Relaxed structures from a DFT study of Ga on Si's site at the C core of the basal 90° Shockley partial in SiC (P63mc)

They can include metastable forms and reference structures, such as a clean host or a free molecule. Learned potentials proposed many of the starting structures, and made any amorphous part.

The defect in the dipole's cell (C448GaSi447, charge -1), relaxed in r2SCAN:
896
Lattice="19.5527 -20.1928 -1.5565 17.7566 20.1928 1.5522 0 0 12.3107" pbc="T T T"
Si 8.962 -2.396 -0.167
C 8.884 -5.512 -0.061
C 17.579 -17.965 -0.013
Si 19.371 -17.342 -0.009
C 19.455 -15.449 -0.01
Si 15.94 -14.795 -0.011
Si 21.244 -14.824 -0.011
C 15.97 -12.905 -0.011
C 21.283 -12.921 -0.013
Si 14.206 -12.275 -0.012
Si 19.512 -12.287 -0.012
Si 24.853 -12.31 -0.02
C 14.204 -10.403 -0.013
C 19.52 -10.396 -0.012
C 24.865 -10.397 -0.014
Si 12.429 -9.79 -0.014
Si 17.742 -9.765 -0.011
Si 23.084 -9.755 -0.012
Si 28.433 -9.759 -0.016
C 12.411 -7.919 -0.019
C 17.721 -7.874 -0.01
C 23.076 -7.844 -0.01
C 28.442 -7.829 -0.009
Si 8.881 -7.356 -0.034
Si 14.169 -7.279 -0.013
Si 19.489 -7.24 -0.01
Si 24.857 -7.197 -0.009
Si 30.235 -7.204 -0.017
C 14.127 -5.404 -0.011
C 19.437 -5.351 -0.008
C 24.829 -5.285 -0.004
C 30.261 -5.286 -0.021
Si 10.64 -4.893 -0.016
Si 5.409 -4.814 -0.02
Si 15.871 -4.745 -0.009
Si 21.201 -4.706 -0.009
Si 32.082 -4.688 -0.011
Si 26.619 -4.617 0.031
C 10.639 -3.074 0
C 5.488 -2.929 -0.017
C 15.771 -2.856 -0.002
C 21.088 -2.811 -0.011
C 32.164 -2.782 -0.016
Si 3.79 -2.239 0.012
Si 13.98 -2.248 -0.004
Si 19.266 -2.197 -0.006
Si 24.642 -2.115 0.012
Si 30.376 -2.107 -0.029
C 13.78 -0.363 0.018
C 19.064 -0.312 -0.001
C 36.011 -0.303 -0.005
C 26.565 -2.683 0.091
C 4.052 -0.346 0.072
Si 5.933 0.242 0.123
Si 11.972 0.222 0.074
Si 27.17 0.537 0.371
Si 9.395 0.198 1.218
C 8.061 -3.039 1.374
Si 25.08 0.534 1.403
C 8.964 2.097 1.419
C 20.231 -17.98 1.534
C 22.119 -15.466 1.529
C 16.807 -15.432 1.527
Si 23.921 -14.851 1.522
Si 18.585 -14.808 1.527
C 13.326 -12.884 1.528
C 18.623 -12.912 1.527
C 23.953 -12.938 1.521
Si 16.857 -12.281 1.527
Si 22.179 -12.295 1.525
C 11.549 -10.413 1.526
C 16.859 -10.398 1.526
C 22.19 -10.394 1.527
C 27.539 -10.406 1.522
Si 9.772 -9.809 1.524
Si 15.083 -9.775 1.526
Si 20.408 -9.761 1.528
Si 25.76 -9.753 1.525
C 9.764 -7.947 1.512
C 15.062 -7.893 1.525
C 20.391 -7.862 1.529
C 25.762 -7.83 1.529
Si 11.529 -7.326 1.526
Si 16.823 -7.254 1.528
Si 22.166 -7.225 1.529
Si 27.549 -7.186 1.534
C 6.253 -5.461 1.518
C 11.508 -5.47 1.53
C 16.771 -5.371 1.53
C 22.119 -5.331 1.531
C 27.557 -5.266 1.546
Si 8.027 -4.883 1.462
Si 13.238 -4.783 1.527
Si 18.524 -4.725 1.53
Si 23.892 -4.675 1.533
Si 29.385 -4.655 1.532
C 2.887 -2.872 1.543
C 13.163 -2.894 1.539
C 18.412 -2.833 1.532
C 23.777 -2.781 1.535
C 29.456 -2.758 1.533
Si 6.369 -2.361 1.53
Si 11.387 -2.308 1.524
Si 16.606 -2.215 1.537
Si 21.939 -2.175 1.532
Si 33.118 -2.173 1.527
C 21.697 -0.293 1.53
C 33.361 -0.28 1.501
Si 19.896 0.328 1.54
Si 35.163 0.337 1.525
Si 29.927 0.395 1.524
C 14.382 2.18 1.547
C 19.726 2.221 1.54
Si 5.184 2.795 1.544
Si 10.753 2.756 1.512
Si 16.151 2.82 1.543
Si 21.468 2.865 1.539
Si 31.859 2.894 1.544
C 5.248 4.698 1.536
C 10.686 4.664 1.53
C 16.067 4.714 1.541
C 21.397 4.749 1.544
C 31.921 4.779 1.543
Si 7.058 5.308 1.508
Si 12.468 5.315 1.536
Si 17.836 5.354 1.541
Si 28.426 5.457 1.548
C 7.076 7.233 1.527
C 12.443 7.23 1.539
C 17.798 7.251 1.542
C 23.119 7.281 1.547
C 28.426 7.32 1.542
Si 10.654 7.857 1.538
Si 16.012 7.869 1.542
Si 21.341 7.886 1.544
Si 26.651 7.914 1.548
C 10.659 9.777 1.542
C 16.007 9.766 1.543
C 21.329 9.764 1.542
C 26.643 9.774 1.538
Si 14.23 10.403 1.543
Si 19.558 10.395 1.543
Si 24.867 10.381 1.54
C 24.864 12.246 1.536
C 14.252 12.311 1.547
C 19.572 12.286 1.545
Si 16.041 12.93 1.547
Si 21.348 12.898 1.542
C 16.096 14.825 1.549
C 21.388 14.779 1.544
Si 17.893 15.45 1.55
Si 27.662 -2.092 1.607
C 11.147 -0.417 1.61
C 1.343 -0.317 1.552
C 16.392 -0.33 1.555
Si 3.152 0.302 1.568
Si 14.563 0.285 1.574
C 3.352 2.194 1.552
C 30.084 2.288 1.558
C 24.911 2.386 1.551
Si 26.663 2.99 1.602
C 26.666 4.845 1.573
Si 23.146 5.403 1.551
C 18.005 17.346 1.556
Si 16.257 17.995 1.552
C 28.157 -0.239 1.737
C 6.737 -0.526 1.759
C 8.262 -0.529 2.479
Si 8.804 -2.36 2.911
Si 8.883 -7.343 3.047
C 8.877 -5.486 3.022
Si 10.617 -4.833 3.049
Si 24.683 -2.119 3.044
C 24.414 -0.237 3
C 30.821 -0.249 3.015
Si 22.556 0.36 3.048
Si 7.944 2.72 2.973
C 7.953 4.646 3.027
C 17.575 -17.964 3.066
Si 19.367 -17.341 3.07
C 19.452 -15.448 3.067
Si 15.95 -14.782 3.067
Si 21.242 -14.822 3.066
C 15.977 -12.898 3.067
C 21.282 -12.92 3.064
Si 14.209 -12.277 3.068
Si 19.511 -12.287 3.066
Si 24.855 -12.311 3.058
C 14.207 -10.406 3.066
C 19.52 -10.396 3.067
C 24.866 -10.397 3.063
Si 12.432 -9.796 3.064
Si 17.741 -9.766 3.066
Si 23.084 -9.756 3.065
Si 28.433 -9.758 3.064
C 12.418 -7.931 3.059
C 17.719 -7.874 3.067
C 23.076 -7.845 3.067
C 28.442 -7.828 3.074
Si 14.172 -7.282 3.062
Si 19.487 -7.241 3.068
Si 24.858 -7.199 3.068
Si 30.235 -7.204 3.075
C 14.132 -5.407 3.062
C 19.434 -5.352 3.069
C 24.832 -5.288 3.069
C 30.263 -5.287 3.084
Si 5.409 -4.82 3.067
Si 15.871 -4.744 3.069
Si 21.198 -4.708 3.069
Si 32.089 -4.696 3.074
Si 26.622 -4.62 3.075
C 5.491 -2.943 3.076
C 10.571 -2.942 3.056
C 15.769 -2.853 3.075
C 21.08 -2.816 3.069
C 32.183 -2.801 3.079
C 26.573 -2.687 3.078
Si 3.784 -2.248 3.083
Si 13.975 -2.244 3.082
Si 19.261 -2.198 3.072
Si 30.414 -2.111 3.07
C 3.969 -0.35 3.111
C 13.7 -0.364 3.136
C 19.048 -0.315 3.07
C 36.001 -0.301 3.076
Si 5.764 0.239 3.148
Si 0.504 0.321 3.094
Si 17.245 0.311 3.082
Si 32.564 0.361 3.052
C 6.067 2.131 3.068
C 11.662 2.124 3.085
C 17.071 2.205 3.079
C 22.356 2.246 3.08
C 32.711 2.255 3.077
C 27.528 2.376 3.148
Si 2.489 2.83 3.093
Si 13.451 2.781 3.087
Si 18.823 2.842 3.077
Si 24.071 2.929 3.1
Si 34.486 2.871 3.077
Si 29.277 2.998 3.093
C 13.377 4.684 3.079
C 18.741 4.731 3.079
C 24.031 4.8 3.1
C 29.301 4.85 3.083
Si 9.76 5.28 3.064
Si 15.155 5.334 3.081
Si 20.499 5.373 3.082
Si 25.783 5.444 3.107
Si 31.071 5.436 3.082
C 9.758 7.213 3.074
C 15.122 7.24 3.081
C 20.463 7.262 3.082
C 25.77 7.309 3.091
Si 7.978 7.864 3.069
Si 13.332 7.861 3.081
Si 18.683 7.877 3.081
Si 23.994 7.902 3.086
Si 29.31 7.918 3.082
C 13.332 9.77 3.082
C 18.672 9.765 3.082
C 23.983 9.767 3.08
Si 11.554 10.422 3.081
Si 16.899 10.399 3.082
Si 22.211 10.389 3.081
C 11.569 12.347 3.085
C 16.919 12.298 3.084
C 22.215 12.268 3.081
Si 18.7 12.918 3.084
Si 23.989 12.866 3.074
Si 13.367 12.952 3.084
C 18.753 14.808 3.087
C 13.412 14.853 3.085
Si 20.54 15.427 3.085
Si 15.223 15.468 3.087
C 15.329 17.366 3.089
Si 18.912 17.979 3.095
Si 11.814 0.22 3.191
Si 27.877 0.564 3.443
Si 8.333 0.211 4.288
C 8.052 -3.013 4.499
Si 29.971 0.54 4.472
C 8.793 2.083 4.502
C 20.23 -17.978 4.608
Si 22.039 -17.359 4.611
C 22.119 -15.463 4.604
C 16.805 -15.435 4.606
Si 18.584 -14.809 4.607
Si 23.921 -14.85 4.597
C 13.323 -12.891 4.607
C 18.623 -12.913 4.606
C 23.953 -12.937 4.597
Si 16.857 -12.28 4.607
Si 22.179 -12.295 4.602
C 11.55 -10.413 4.603
C 16.859 -10.398 4.606
C 22.191 -10.394 4.604
C 27.538 -10.405 4.599
Si 9.773 -9.81 4.599
Si 15.084 -9.773 4.605
Si 20.409 -9.76 4.605
Si 25.76 -9.752 4.603
C 9.766 -7.949 4.585
C 15.062 -7.891 4.603
C 20.393 -7.86 4.606
C 25.76 -7.828 4.607
Si 11.529 -7.324 4.589
Si 16.822 -7.254 4.605
Si 22.169 -7.222 4.606
Si 27.544 -7.177 4.613
C 6.255 -5.466 4.599
C 11.508 -5.464 4.58
C 16.771 -5.371 4.607
C 22.126 -5.325 4.607
C 27.535 -5.242 4.625
Si 8.02 -4.871 4.558
Si 13.246 -4.795 4.602
Si 18.524 -4.725 4.608
Si 23.903 -4.668 4.606
Si 29.339 -4.604 4.609
C 2.889 -2.866 4.623
C 13.181 -2.918 4.61
C 18.412 -2.834 4.611
C 23.811 -2.766 4.598
C 29.338 -2.629 4.605
Si 11.412 -2.362 4.624
Si 6.376 -2.3 4.612
Si 16.608 -2.216 4.615
Si 21.95 -2.173 4.601
Si 33.129 -2.174 4.609
C 1.358 -0.317 4.642
C 16.409 -0.33 4.62
C 21.697 -0.293 4.577
C 33.361 -0.282 4.607
Si 14.594 0.286 4.639
Si 19.894 0.328 4.598
Si 35.16 0.337 4.618
Si 25.12 0.386 4.599
C 3.367 2.189 4.636
C 14.398 2.182 4.62
C 19.721 2.22 4.614
C 24.959 2.284 4.632
C 30.142 2.39 4.621
Si 10.686 2.684 4.601
Si 5.204 2.781 4.629
Si 16.159 2.823 4.619
Si 21.462 2.864 4.616
Si 31.892 2.937 4.618
C 10.653 4.625 4.609
C 5.255 4.688 4.616
C 16.072 4.715 4.618
C 21.394 4.75 4.62
C 26.663 4.832 4.649
C 31.941 4.808 4.619
Si 7.065 5.295 4.588
Si 12.452 5.295 4.616
Si 17.839 5.355 4.619
Si 23.14 5.415 4.627
Si 28.426 5.447 4.631
C 7.079 7.225 4.604
C 12.435 7.219 4.617
C 17.8 7.252 4.62
C 23.115 7.289 4.624
C 28.426 7.314 4.623
Si 10.652 7.858 4.613
Si 16.013 7.87 4.619
Si 21.339 7.889 4.622
Si 26.651 7.913 4.626
C 10.658 9.778 4.618
C 16.008 9.767 4.62
C 21.327 9.766 4.62
C 26.643 9.771 4.616
Si 14.23 10.406 4.62
Si 19.557 10.396 4.621
Si 24.868 10.383 4.618
C 14.252 12.314 4.623
C 19.571 12.286 4.622
C 24.866 12.251 4.613
Si 16.041 12.931 4.623
Si 21.346 12.897 4.621
C 16.096 14.826 4.626
C 21.387 14.777 4.623
Si 17.893 15.451 4.627
C 18.003 17.35 4.633
Si 16.254 17.995 4.63
Si 27.38 -2.064 4.673
C 6.587 -0.404 4.691
Si 3.18 0.298 4.669
Si 26.669 2.972 4.675
C 11.021 -0.532 4.816
C 26.895 -0.233 4.799
C 9.475 -0.561 5.488
Si 8.979 -2.387 5.966
C 17.579 -17.965 6.142
Si 19.371 -17.342 6.147
C 19.455 -15.449 6.145
Si 15.94 -14.795 6.144
Si 21.245 -14.824 6.144
C 15.97 -12.905 6.144
C 21.284 -12.921 6.142
Si 14.206 -12.274 6.144
Si 19.513 -12.287 6.144
Si 24.854 -12.31 6.136
C 14.205 -10.403 6.143
C 19.52 -10.396 6.144
C 24.865 -10.397 6.141
Si 12.429 -9.79 6.142
Si 17.742 -9.765 6.144
Si 23.084 -9.755 6.143
Si 28.433 -9.759 6.139
C 12.411 -7.919 6.137
C 17.721 -7.874 6.144
C 23.076 -7.844 6.145
C 28.442 -7.828 6.146
Si 8.883 -7.354 6.121
Si 14.17 -7.28 6.143
Si 19.489 -7.24 6.145
Si 24.857 -7.197 6.146
Si 30.235 -7.204 6.138
C 8.888 -5.509 6.093
C 14.129 -5.406 6.145
C 19.437 -5.351 6.146
C 30.261 -5.286 6.134
Si 10.644 -4.889 6.133
Si 5.41 -4.812 6.136
Si 15.872 -4.746 6.148
Si 21.201 -4.706 6.145
Si 32.082 -4.688 6.144
C 10.652 -3.067 6.139
C 5.489 -2.927 6.14
C 21.088 -2.811 6.142
C 32.164 -2.783 6.139
Si 19.266 -2.197 6.147
Si 30.376 -2.107 6.127
C 19.065 -0.312 6.147
C 24.235 -0.261 6.103
C 30.643 -0.216 6.079
Si 22.49 0.35 6.128
Si 32.497 0.371 6.125
C 11.687 2.124 6.14
Si 7.959 2.72 6.094
C 7.957 4.649 6.125
Si 9.759 5.292 6.142
C 9.757 7.221 6.148
Si 7.978 7.866 6.146
C 24.829 -5.285 6.152
Si 26.619 -4.617 6.186
C 15.775 -2.858 6.154
C 26.565 -2.683 6.246
Si 13.985 -2.25 6.16
Si 3.791 -2.238 6.168
Si 24.642 -2.116 6.167
C 13.789 -0.365 6.178
C 4.052 -0.346 6.228
C 36.011 -0.303 6.15
Si 11.983 0.22 6.221
Si 0.5 0.323 6.168
Si 17.249 0.31 6.161
C 6.098 2.141 6.184
C 17.07 2.204 6.16
C 22.346 2.245 6.151
C 32.699 2.257 6.155
C 27.516 2.353 6.227
Si 13.462 2.79 6.154
Si 18.823 2.84 6.157
Si 24.065 2.933 6.154
Si 29.269 2.946 6.176
Si 34.482 2.868 6.158
C 13.382 4.691 6.154
C 18.742 4.729 6.158
C 24.028 4.801 6.159
C 29.294 4.819 6.169
Si 15.158 5.337 6.156
Si 20.5 5.372 6.16
Si 25.782 5.441 6.181
Si 31.064 5.425 6.16
C 15.124 7.243 6.157
C 20.464 7.261 6.16
C 25.77 7.307 6.167
Si 13.334 7.861 6.155
Si 18.683 7.877 6.16
Si 23.994 7.902 6.163
Si 29.311 7.919 6.16
C 13.334 9.769 6.157
C 18.672 9.765 6.16
C 23.983 9.767 6.158
Si 11.556 10.417 6.158
Si 16.899 10.4 6.16
Si 22.211 10.389 6.159
C 11.575 12.335 6.162
C 16.919 12.299 6.162
C 22.216 12.268 6.158
Si 13.37 12.95 6.164
Si 18.7 12.919 6.162
Si 23.991 12.864 6.154
C 13.418 14.85 6.167
C 18.753 14.809 6.165
Si 20.54 15.43 6.164
Si 15.226 15.467 6.166
C 15.335 17.365 6.17
Si 18.913 17.98 6.176
Si 5.934 0.243 6.282
Si 27.17 0.537 6.526
Si 9.418 0.191 7.35
C 8.073 -3.027 7.519
Si 8.032 -4.875 7.614
Si 25.079 0.534 7.559
C 8.97 2.095 7.567
C 20.231 -17.98 7.689
C 22.12 -15.465 7.685
C 16.807 -15.432 7.683
Si 23.922 -14.851 7.677
Si 18.585 -14.808 7.683
C 13.326 -12.884 7.683
C 18.623 -12.912 7.682
C 23.954 -12.938 7.677
Si 16.857 -12.281 7.682
Si 22.179 -12.295 7.681
C 11.549 -10.413 7.682
C 16.86 -10.398 7.682
C 22.191 -10.394 7.682
C 27.539 -10.405 7.678
Si 9.773 -9.808 7.679
Si 15.083 -9.775 7.682
Si 20.408 -9.761 7.683
Si 25.76 -9.753 7.68
C 9.764 -7.946 7.667
C 15.062 -7.894 7.681
C 20.391 -7.862 7.684
C 25.762 -7.83 7.684
Si 11.529 -7.323 7.681
Si 16.823 -7.256 7.683
Si 22.166 -7.225 7.684
Si 27.549 -7.186 7.69
C 6.257 -5.457 7.672
C 11.508 -5.466 7.684
C 16.774 -5.375 7.684
C 22.119 -5.331 7.686
C 27.557 -5.266 7.702
Si 13.239 -4.78 7.684
Si 18.526 -4.726 7.685
Si 23.891 -4.675 7.688
Si 29.385 -4.655 7.688
C 2.888 -2.871 7.698
C 13.167 -2.897 7.696
C 18.417 -2.835 7.686
C 23.777 -2.781 7.69
C 29.455 -2.758 7.688
Si 6.376 -2.357 7.684
Si 11.391 -2.296 7.675
Si 16.612 -2.216 7.695
Si 21.938 -2.175 7.687
Si 33.118 -2.173 7.683
C 11.127 -0.453 7.676
C 1.343 -0.317 7.707
C 16.414 -0.331 7.7
C 21.696 -0.293 7.684
C 33.361 -0.28 7.656
Si 3.153 0.302 7.724
Si 14.584 0.277 7.741
Si 19.895 0.327 7.693
Si 35.162 0.337 7.68
Si 29.927 0.395 7.68
C 3.353 2.195 7.707
C 14.381 2.178 7.703
C 19.726 2.22 7.695
C 30.084 2.288 7.714
C 24.911 2.385 7.706
Si 5.185 2.796 7.701
Si 10.757 2.774 7.676
Si 16.147 2.819 7.699
Si 21.467 2.864 7.694
Si 31.859 2.894 7.699
C 5.249 4.699 7.691
C 10.682 4.682 7.675
C 16.069 4.715 7.696
C 21.397 4.749 7.7
C 26.666 4.845 7.729
C 31.921 4.779 7.698
Si 7.06 5.307 7.664
Si 12.469 5.321 7.694
Si 17.836 5.354 7.696
Si 23.146 5.402 7.706
Si 28.426 5.457 7.703
C 7.078 7.232 7.682
C 12.444 7.235 7.694
C 17.799 7.252 7.697
C 23.119 7.281 7.702
C 28.426 7.32 7.698
Si 10.654 7.857 7.691
Si 16.014 7.872 7.697
Si 21.341 7.886 7.699
Si 26.651 7.914 7.704
C 10.658 9.778 7.696
C 16.008 9.768 7.698
C 21.329 9.764 7.698
C 26.644 9.774 7.694
Si 14.23 10.404 7.698
Si 19.558 10.396 7.699
Si 24.867 10.382 7.696
C 24.865 12.247 7.691
C 14.252 12.311 7.702
C 19.572 12.287 7.7
Si 16.041 12.93 7.702
Si 21.348 12.898 7.698
C 16.096 14.825 7.705
C 21.389 14.78 7.699
Si 17.893 15.45 7.705
C 18.004 17.346 7.712
Si 16.257 17.995 7.708
Si 27.662 -2.093 7.763
Si 26.663 2.99 7.757
C 6.744 -0.523 7.917
C 28.157 -0.239 7.893
C 8.279 -0.525 8.63
Si 8.814 -2.354 9.063
Si 7.951 2.712 9.126
C 17.575 -17.964 9.221
Si 19.368 -17.341 9.225
C 19.452 -15.448 9.223
Si 15.95 -14.781 9.222
Si 21.242 -14.822 9.222
C 15.977 -12.898 9.222
C 21.282 -12.92 9.22
Si 14.208 -12.277 9.223
Si 19.511 -12.287 9.221
Si 24.856 -12.312 9.213
C 14.207 -10.405 9.222
C 19.52 -10.396 9.222
C 24.867 -10.398 9.219
Si 12.432 -9.794 9.22
Si 17.741 -9.766 9.222
Si 23.084 -9.756 9.221
Si 28.433 -9.758 9.219
C 12.418 -7.928 9.215
C 17.719 -7.875 9.222
C 23.076 -7.845 9.223
C 28.442 -7.828 9.229
Si 8.883 -7.339 9.201
Si 14.172 -7.28 9.218
Si 19.488 -7.241 9.223
Si 24.858 -7.199 9.223
Si 30.235 -7.204 9.231
C 8.878 -5.482 9.176
C 14.132 -5.406 9.219
C 19.435 -5.353 9.225
C 24.832 -5.288 9.224
C 30.263 -5.287 9.239
Si 5.411 -4.818 9.221
Si 10.618 -4.824 9.204
Si 15.876 -4.747 9.225
Si 21.198 -4.708 9.225
Si 32.089 -4.696 9.23
Si 26.622 -4.62 9.231
C 5.495 -2.942 9.229
C 10.575 -2.937 9.211
C 15.782 -2.866 9.231
C 21.082 -2.816 9.225
C 32.183 -2.801 9.234
C 26.573 -2.687 9.234
Si 3.787 -2.248 9.237
Si 13.993 -2.241 9.237
Si 19.263 -2.199 9.228
Si 24.683 -2.12 9.199
Si 30.414 -2.111 9.225
C 19.052 -0.316 9.226
C 36.001 -0.301 9.231
C 24.412 -0.237 9.156
C 30.821 -0.249 9.17
Si 0.505 0.321 9.249
Si 17.248 0.308 9.238
Si 22.554 0.359 9.203
Si 32.564 0.361 9.208
C 6.068 2.132 9.223
C 11.652 2.236 9.232
C 17.07 2.204 9.235
C 22.355 2.246 9.235
C 32.711 2.255 9.232
Si 2.489 2.83 9.249
Si 13.436 2.792 9.24
Si 18.821 2.842 9.232
Si 34.486 2.871 9.232
Si 29.277 2.998 9.248
C 7.956 4.642 9.182
C 13.387 4.701 9.233
C 18.741 4.73 9.235
C 29.301 4.85 9.238
Si 9.761 5.285 9.219
Si 15.158 5.342 9.236
Si 20.499 5.372 9.237
Si 31.071 5.436 9.237
C 9.757 7.217 9.229
C 15.126 7.247 9.236
C 20.464 7.262 9.237
C 25.77 7.309 9.246
Si 7.979 7.865 9.224
Si 13.334 7.863 9.236
Si 18.683 7.877 9.236
Si 23.994 7.902 9.241
Si 29.31 7.918 9.238
C 13.333 9.772 9.238
C 18.672 9.765 9.237
C 23.983 9.768 9.235
Si 11.554 10.421 9.236
Si 16.899 10.4 9.238
Si 22.211 10.39 9.236
C 11.569 12.347 9.24
C 16.919 12.299 9.24
C 22.217 12.269 9.236
Si 18.7 12.918 9.24
Si 23.991 12.868 9.23
Si 13.367 12.952 9.239
C 18.754 14.808 9.243
C 13.412 14.853 9.241
Si 20.54 15.427 9.241
Si 15.223 15.468 9.243
C 15.329 17.366 9.244
C 13.807 -0.397 9.281
C 3.971 -0.35 9.266
Si 5.769 0.24 9.304
C 27.527 2.376 9.304
Si 24.07 2.928 9.256
C 24.031 4.8 9.256
Si 25.782 5.444 9.262
Si 18.912 17.98 9.251
Ga 11.811 0.227 9.373
Si 27.876 0.564 9.599
Si 8.349 0.206 10.462
Si 29.971 0.54 10.628
C 9.765 -7.948 10.74
Si 11.528 -7.321 10.744
C 11.505 -5.461 10.738
Si 8.021 -4.868 10.712
C 8.055 -3.009 10.655
C 21.696 -0.293 10.734
C 8.799 2.08 10.662
Si 10.692 2.701 10.742
Si 7.067 5.293 10.743
C 20.23 -17.978 10.763
Si 22.039 -17.36 10.766
C 22.119 -15.464 10.759
C 16.805 -15.435 10.761
Si 18.584 -14.809 10.762
Si 23.921 -14.85 10.752
C 13.323 -12.89 10.762
C 18.623 -12.913 10.761
C 23.953 -12.937 10.752
Si 16.857 -12.28 10.762
Si 22.179 -12.295 10.758
C 11.55 -10.412 10.758
C 16.859 -10.398 10.762
C 22.191 -10.394 10.76
C 27.538 -10.405 10.755
Si 9.773 -9.809 10.754
Si 15.083 -9.773 10.76
Si 20.409 -9.76 10.761
Si 25.76 -9.752 10.758
C 15.062 -7.891 10.759
C 20.393 -7.86 10.762
C 25.76 -7.828 10.763
Si 16.823 -7.255 10.762
Si 22.169 -7.222 10.762
Si 27.544 -7.177 10.768
C 6.256 -5.465 10.754
C 16.773 -5.374 10.765
C 22.126 -5.325 10.763
C 27.535 -5.242 10.781
Si 13.242 -4.789 10.757
Si 18.525 -4.726 10.764
Si 23.903 -4.668 10.762
Si 29.339 -4.604 10.764
C 2.89 -2.866 10.777
C 13.173 -2.912 10.765
C 18.415 -2.835 10.768
C 23.811 -2.766 10.754
C 29.338 -2.629 10.761
Si 11.398 -2.351 10.794
Si 6.378 -2.298 10.765
Si 16.612 -2.215 10.769
Si 21.95 -2.173 10.757
Si 33.129 -2.174 10.765
Si 27.38 -2.064 10.829
C 6.589 -0.403 10.843
C 1.359 -0.317 10.797
C 16.426 -0.331 10.786
C 33.361 -0.282 10.762
Si 3.181 0.297 10.823
Si 14.604 0.28 10.78
Si 19.893 0.327 10.756
Si 35.16 0.337 10.773
Si 25.119 0.386 10.755
C 3.367 2.189 10.791
C 14.395 2.181 10.772
C 19.72 2.22 10.77
C 24.959 2.284 10.787
C 30.142 2.39 10.777
Si 5.206 2.781 10.783
Si 16.154 2.822 10.772
Si 21.461 2.864 10.771
Si 31.892 2.937 10.773
Si 26.669 2.972 10.831
C 10.649 4.642 10.773
C 5.256 4.688 10.771
C 16.073 4.716 10.773
C 21.394 4.75 10.776
C 26.663 4.832 10.804
C 31.941 4.808 10.774
Si 12.452 5.3 10.768
Si 17.839 5.355 10.774
Si 23.14 5.415 10.782
Si 28.426 5.447 10.787
C 7.08 7.224 10.76
C 12.436 7.224 10.773
C 17.801 7.252 10.775
C 23.115 7.289 10.779
C 28.426 7.314 10.779
Si 10.652 7.858 10.77
Si 16.015 7.872 10.775
Si 21.339 7.889 10.777
Si 26.651 7.913 10.782
C 10.658 9.778 10.774
C 16.008 9.768 10.776
C 21.327 9.766 10.775
C 26.643 9.772 10.771
Si 14.23 10.406 10.776
Si 19.557 10.396 10.776
Si 24.869 10.384 10.773
C 14.252 12.314 10.778
C 19.571 12.286 10.778
C 24.867 12.253 10.768
Si 16.041 12.931 10.779
Si 21.347 12.898 10.776
C 16.096 14.826 10.781
C 21.388 14.778 10.778
Si 17.893 15.451 10.782
C 18.003 17.35 10.788
Si 16.254 17.995 10.785
C 26.895 -0.233 10.954
C 10.959 -0.571 11.087
C 9.45 -0.571 11.719
C 30.643 -0.216 12.235
Si 7.959 2.72 12.246
C 24.235 -0.261 12.258
Si 0.5 0.323 12.323
Si 17.247 0.311 12.321
Si 22.49 0.35 12.284
Si 32.497 0.371 12.28
C 6.098 2.14 12.34
C 11.686 2.125 12.296
C 17.069 2.205 12.316
C 22.346 2.245 12.306
C 32.699 2.256 12.311
Si 13.461 2.79 12.301
Si 18.823 2.84 12.312
Si 24.065 2.933 12.309
Si 29.269 2.946 12.331
Si 34.482 2.868 12.314
C 7.957 4.648 12.282
C 13.381 4.69 12.308
C 18.742 4.729 12.314
C 24.028 4.802 12.314
C 29.294 4.819 12.324
Si 9.759 5.291 12.301
Si 15.158 5.337 12.309
Si 20.5 5.372 12.315
Si 25.782 5.441 12.336
Si 31.064 5.425 12.315
C 9.757 7.221 12.31
C 15.124 7.242 12.312
C 20.464 7.261 12.316
C 25.77 7.308 12.323
Si 7.978 7.866 12.302
Si 13.334 7.861 12.31
Si 18.683 7.877 12.315
Si 23.994 7.902 12.318
Si 29.31 7.92 12.315
C 13.334 9.769 12.313
C 18.672 9.765 12.315
C 23.983 9.767 12.312
Si 11.556 10.417 12.314
Si 16.899 10.4 12.316
Si 22.211 10.389 12.314
C 11.575 12.335 12.318
C 16.919 12.299 12.318
C 22.216 12.268 12.314
Si 13.37 12.95 12.319
Si 18.7 12.919 12.317
Si 23.991 12.865 12.309
C 13.418 14.85 12.323
C 18.754 14.809 12.32
Si 20.54 15.43 12.319
Si 15.226 15.467 12.322
C 15.335 17.365 12.325
Si 18.914 17.98 12.331
C 27.516 2.353 12.382
